Relaxed crystal structures

Na3ScCl6 (P21/c), relaxed in HSE06:
{"group": "P2_1/c", "cell": {"a": 6.733, "b": 7.167, "c": 12.042, "beta": 123.83}, "sites": [["Na", "2a", 0, 0, 0], ["Na", "4e", 0.2135, 0.0819, 0.7447], ["Sc", "2d", 0.5, 0, 0.5], ["Cl", "4e", 0.1363, 0.1788, 0.4361], ["Cl", "4e", 0.258, 0.707, 0.4249], ["Cl", "4e", 0.4055, 0.0545, 0.2698]]}

Na3ScBr6 (P21/c), relaxed in HSE06:
{"group": "P2_1/c", "cell": {"a": 7.105, "b": 7.601, "c": 12.779, "beta": 123.89}, "sites": [["Na", "2a", 0, 0, 0], ["Na", "4e", 0.2121, 0.0908, 0.7479], ["Sc", "2d", 0.5, 0, 0.5], ["Br", "4e", 0.1296, 0.1767, 0.4327], ["Br", "4e", 0.2625, 0.703, 0.4273], ["Br", "4e", 0.4078, 0.0498, 0.269]]}

Na3ScBr6 (P-31c), relaxed in HSE06:
{"group": "P-31c", "cell": {"a": 7.334, "c": 13.204}, "sites": [["Na", "2a", 0, 0, 0.25], ["Na", "4f", "1/3", "2/3", 0.5363], ["Sc", "2c", "1/3", "2/3", 0.25], ["Br", "12i", 0.3209, 0.3681, 0.3691]]}

Li3ScBr6 (C2), relaxed in HSE06:
{"group": "C2", "cell": {"a": 6.943, "b": 11.66, "c": 6.722, "beta": 109.5}, "sites": [["Sc", "2a", 0, 0, 0], ["Li", "2a", 0, 0.3322, 0], ["Li", "2b", 0, 0.1587, 0.5], ["Li", "2b", 0, 0.8439, 0.5], ["Br", "4c", 0.7629, -0.0027, 0.2368], ["Br", "4c", 0.2153, 0.1686, 0.25], ["Br", "4c", 0.2363, 0.8447, 0.2467]]}

Li3ScBr6 (C2), relaxed in r2SCAN:
{"group": "C2", "cell": {"a": 6.851, "b": 11.608, "c": 6.714, "beta": 109.91}, "sites": [["Sc", "2a", 0, 0, 0], ["Li", "2a", 0, 0.3327, 0], ["Li", "2b", 0, 0.1625, 0.5], ["Li", "2b", 0, 0.8395, 0.5], ["Br", "4c", 0.7613, -0.0018, 0.238], ["Br", "4c", 0.2242, 0.1678, 0.2505], ["Br", "4c", 0.2406, 0.8427, 0.2474]]}

K3ScBr6 (P21/c), relaxed in HSE06:
{"group": "P2_1/c", "cell": {"a": 7.701, "b": 8.209, "c": 13.605, "beta": 124.81}, "sites": [["K", "2a", 0, 0, 0], ["K", "4e", 0.2224, 0.0808, 0.7515], ["Sc", "2d", 0.5, 0, 0.5], ["Br", "4e", 0.1616, 0.171, 0.4423], ["Br", "4e", 0.2733, 0.7253, 0.4343], ["Br", "4e", 0.3976, 0.0409, 0.2788]]}
